Relaxed structures: P4/nmm SrTiN2(001) on Pm-3m SrTiO3(100)

1 cell of SrTiN2(001) on 1 of SrTiO3(100), with [010] along [010]; the film is strained by +0.6% and +0.6% in the plane and −0.3% along its normal. The learned potential PET-MAD placed the film on the substrate, for up to three pairs of terminations. DFT then relaxed up to 6 Å on each side of the interface, with the rest of the substrate held and the rest of the film rigid, and the same atoms of each slab alone.

The interface (12 N, 15 O, 11 Sr and 11 Ti atoms), relaxed in r2SCAN+rVV10:
49
Lattice="3.902 0 0 0 3.902 0 0 0 53.76" pbc="T T F"
O 1.948 1.948 6.88
Sr 0.004 0.002 7.088
O 3.901 1.949 8.826
Ti 1.952 1.952 8.78
O 1.95 3.9 8.825
Sr 0.002 0.001 10.834
O 1.95 1.949 10.791
O 1.951 0 12.726
O 0 1.951 12.726
Ti 1.951 1.951 12.726
Sr 0 0 14.677
O 1.951 1.951 14.677
O 1.951 0 16.628
O 0 1.951 16.628
Ti 1.951 1.951 16.628
Sr 0 0 18.579
O 1.951 1.951 18.579
O 1.954 0.002 20.528
O 0.002 1.953 20.527
Ti 1.946 1.951 20.532
Sr 3.896 0.001 22.442
O 1.953 1.954 22.474
O 1.951 0.004 24.424
O 0.001 1.955 24.423
Ti 1.947 1.954 24.459
Sr 3.901 0.003 26.211
N 1.95 1.956 26.5
Ti 1.95 1.958 28.321
N 1.949 0.008 28.989
N 3.9 1.96 28.989
Ti 3.9 0.009 29.629
N 3.9 0.01 31.45
Sr 1.949 1.961 31.55
Sr 3.9 0.01 34.04
N 1.949 1.961 34.141
Ti 1.949 1.961 35.967
N 1.949 0.01 36.63
N 3.901 1.961 36.627
Ti 3.9 0.01 37.289
N 3.9 0.01 39.115
Sr 1.949 1.961 39.216
Sr 3.9 0.01 41.706
N 1.949 1.961 41.806
Ti 1.951 1.963 43.631
N 1.948 0.013 44.283
N 3.899 1.964 44.282
Ti 0.003 0.014 44.937
N 0.006 0.012 46.75
Sr 1.96 1.966 46.893

The strained slab of P4/nmm SrTiN2(001) alone (12 N, 6 Sr and 6 Ti atoms), relaxed in r2SCAN+rVV10:
24
Lattice="3.902 0 0 0 3.902 0 0 0 33.6" pbc="T T F"
Sr 3.901 0.02 6.565
N 1.948 1.97 6.677
Ti 1.948 1.97 8.486
N 1.947 0.019 9.145
N 3.899 1.97 9.145
Ti 3.899 0.019 9.806
N 3.899 0.02 11.624
Sr 1.948 1.971 11.725
Sr 3.899 0.02 14.214
N 1.948 1.971 14.315
Ti 1.948 1.971 16.142
N 1.947 0.02 16.804
N 3.899 1.971 16.801
Ti 3.899 0.02 17.463
N 3.899 0.02 19.29
Sr 1.948 1.971 19.391
Sr 3.899 0.02 21.88
N 1.948 1.971 21.981
Ti 1.949 1.974 23.806
N 1.947 0.023 24.458
N 3.898 1.974 24.457
Ti 0.002 0.024 25.111
N 0.004 0.022 26.924
Sr 1.958 1.976 27.068

The interface (12 N, 15 O, 11 Sr and 11 Ti atoms), relaxed in r2SCAN+rVV10:
49
Lattice="3.902 0 0 0 3.902 0 0 0 53.76" pbc="T T F"
O 1.989 0.035 6.654
Ti 1.89 1.905 6.748
O 0.046 1.979 6.66
Sr 3.867 3.886 8.488
O 1.97 1.957 8.588
O 1.979 0.001 10.539
O 0.022 1.952 10.539
Ti 1.908 1.948 10.556
Sr 0 0 12.478
O 1.951 1.951 12.478
O 1.951 0 14.429
O 0 1.951 14.429
Ti 1.951 1.951 14.429
Sr 0 0 16.38
O 1.951 1.951 16.38
O 1.951 0 18.331
O 0 1.951 18.331
Ti 1.951 1.951 18.331
Sr 3.9 0.001 20.248
O 1.953 1.95 20.275
O 0.002 1.951 22.224
O 1.952 3.901 22.225
Ti 1.946 1.953 22.255
Sr 3.9 0.001 24.022
O 1.953 1.95 24.196
Sr 1.952 1.95 26.612
N 0.001 0 26.683
Ti 0.001 3.901 28.503
N 0.001 1.951 29.164
N 1.952 3.902 29.164
Ti 1.953 1.951 29.825
N 1.953 1.95 31.642
Sr 0.002 3.901 31.743
Sr 1.953 1.951 34.233
N 0.002 0 34.333
Ti 0.002 0 36.16
N 0.001 1.951 36.823
N 1.953 3.901 36.819
Ti 1.953 1.951 37.482
N 1.953 1.95 39.308
Sr 0.002 3.901 39.409
Sr 1.953 1.951 41.899
N 0.002 0 41.999
Ti 0.004 0.002 43.824
N 1.952 0.003 44.475
N 0.001 1.954 44.476
Ti 1.958 1.955 45.13
N 1.961 1.953 46.943
Sr 0.013 0.005 47.086
